Relaxed structures: R-3m NiCl2(0001) on Fm-3m CaF2(111)

4 cells of NiCl2(0001) on 3 of CaF2(111), with [1-210] along [1-21]; the film is strained by −3.6% and −3.6% in the plane and +3.9% along its normal. The learned potential PET-MAD placed the film on the substrate, for up to three pairs of terminations. DFT then relaxed up to 6 Å on each side of the interface, with the rest of the substrate held and the rest of the film rigid, and the same atoms of each slab alone.

The interface (18 Ca, 32 Cl, 36 F and 16 Ni atoms), relaxed in r2SCAN+rVV10:
102
Lattice="0 6.6465 0 -5.7561 -3.3233 0 0 0 53.76" pbc="T T F"
F -5.752 -3.321 6.524
F -3.833 0.002 6.524
F -1.914 3.325 6.524
Ca -5.754 1.106 7.333
Ca -1.917 1.106 7.333
Ca -3.835 4.429 7.333
F -5.752 -1.108 8.123
F -3.833 2.216 8.123
F -1.914 5.539 8.123
F -1.918 1.107 9.666
F -3.837 4.431 9.666
F 0 4.43 9.666
Ca -1.922 -1.108 10.45
Ca -3.841 2.215 10.45
Ca -0.004 2.215 10.45
F -3.837 -0.002 11.238
F -1.919 3.322 11.238
F 0 6.645 11.238
F -1.919 -1.108 12.809
F -3.837 2.216 12.809
F 0 2.215 12.809
Ca -3.837 0 13.592
Ca 0 0 13.592
Ca -1.919 3.323 13.592
F -3.837 -2.216 14.376
F -1.919 1.108 14.376
F 0 4.431 14.376
F -3.837 0 15.942
F 0 0 15.942
F -1.919 3.323 15.942
Ca -3.837 -2.216 16.726
Ca -1.919 1.108 16.726
Ca 0 4.431 16.726
F -1.919 -1.108 17.509
F -3.837 2.216 17.509
F 0 2.215 17.509
F -5.755 1.106 19.079
F -1.918 1.107 19.078
F -3.836 4.431 19.078
Ca -5.755 -1.109 19.864
Ca -3.836 2.215 19.864
Ca -1.917 5.537 19.865
F -3.835 -0.002 20.652
F -5.754 3.323 20.651
F -1.918 3.322 20.656
F -5.75 -1.11 22.198
F -1.913 -1.104 22.198
F -3.839 2.212 22.197
Ca -3.834 0 22.988
Ca -5.753 3.322 22.988
Ca -1.915 3.322 22.995
F -1.917 1.116 23.778
F -3.825 4.425 23.774
F -0.003 4.426 23.784
Cl -4.694 -1.654 26.731
Cl -1.807 -0.006 26.729
Cl -4.679 1.667 26.728
Cl -1.809 3.325 26.717
Ni -3.727 0.002 28.104
Ni -0.85 1.663 28.099
Ni -3.727 3.327 28.097
Ni -0.847 4.986 28.097
Cl -5.647 0.002 29.468
Cl -2.767 1.665 29.468
Cl -5.645 3.325 29.468
Cl -2.767 4.986 29.468
Cl -3.727 0.002 32.619
Cl -0.849 1.664 32.619
Cl -3.727 3.326 32.619
Cl -0.849 4.987 32.619
Ni -5.646 0.002 33.989
Ni -2.768 1.664 33.989
Ni -5.646 3.326 33.989
Ni -2.768 4.987 33.989
Cl -4.686 -1.659 35.36
Cl -1.808 0.002 35.36
Cl -4.686 1.664 35.36
Cl -1.808 3.326 35.36
Cl -5.646 0.002 38.54
Cl -2.768 1.664 38.54
Cl -5.646 3.326 38.54
Cl -2.768 4.987 38.54
Ni -4.686 -1.659 39.911
Ni -1.808 0.002 39.911
Ni -4.686 1.664 39.911
Ni -1.808 3.326 39.911
Cl -3.727 0.002 41.281
Cl -0.849 1.664 41.281
Cl -3.727 3.326 41.281
Cl -0.849 4.987 41.281
Cl -4.686 -1.659 44.462
Cl -1.808 0.002 44.462
Cl -4.686 1.664 44.462
Cl -1.808 3.326 44.462
Ni -3.727 0.002 45.832
Ni -0.849 1.664 45.832
Ni -3.727 3.326 45.832
Ni -0.849 4.987 45.832
Cl -5.646 0.002 47.203
Cl -2.768 1.664 47.203
Cl -5.646 3.326 47.203
Cl -2.768 4.987 47.203

The strained slab of R-3m NiCl2(0001) alone (32 Cl and 16 Ni atoms), relaxed in r2SCAN+rVV10:
48
Lattice="0 6.6465 0 -5.7561 -3.3233 0 0 0 33.6" pbc="T T F"
Cl -4.686 -1.659 6.547
Cl -1.808 0.002 6.547
Cl -4.686 1.664 6.547
Cl -1.808 3.326 6.547
Ni -3.727 0.002 7.918
Ni -0.849 1.664 7.918
Ni -3.727 3.326 7.918
Ni -0.849 4.987 7.918
Cl -5.646 0.002 9.288
Cl -2.768 1.664 9.288
Cl -5.646 3.326 9.288
Cl -2.768 4.987 9.288
Cl -3.727 0.002 12.469
Cl -0.849 1.664 12.469
Cl -3.727 3.326 12.469
Cl -0.849 4.987 12.469
Ni -5.646 0.002 13.839
Ni -2.768 1.664 13.839
Ni -5.646 3.326 13.839
Ni -2.768 4.987 13.839
Cl -4.686 -1.659 15.21
Cl -1.808 0.002 15.21
Cl -4.686 1.664 15.21
Cl -1.808 3.326 15.21
Cl -5.646 0.002 18.39
Cl -2.768 1.664 18.39
Cl -5.646 3.326 18.39
Cl -2.768 4.987 18.39
Ni -4.686 -1.659 19.761
Ni -1.808 0.002 19.761
Ni -4.686 1.664 19.761
Ni -1.808 3.326 19.761
Cl -3.727 0.002 21.131
Cl -0.849 1.664 21.131
Cl -3.727 3.326 21.131
Cl -0.849 4.987 21.131
Cl -4.686 -1.659 24.312
Cl -1.808 0.002 24.312
Cl -4.686 1.664 24.312
Cl -1.808 3.326 24.312
Ni -3.727 0.002 25.682
Ni -0.849 1.664 25.682
Ni -3.727 3.326 25.682
Ni -0.849 4.987 25.682
Cl -5.646 0.002 27.053
Cl -2.768 1.664 27.053
Cl -5.646 3.326 27.053
Cl -2.768 4.987 27.053
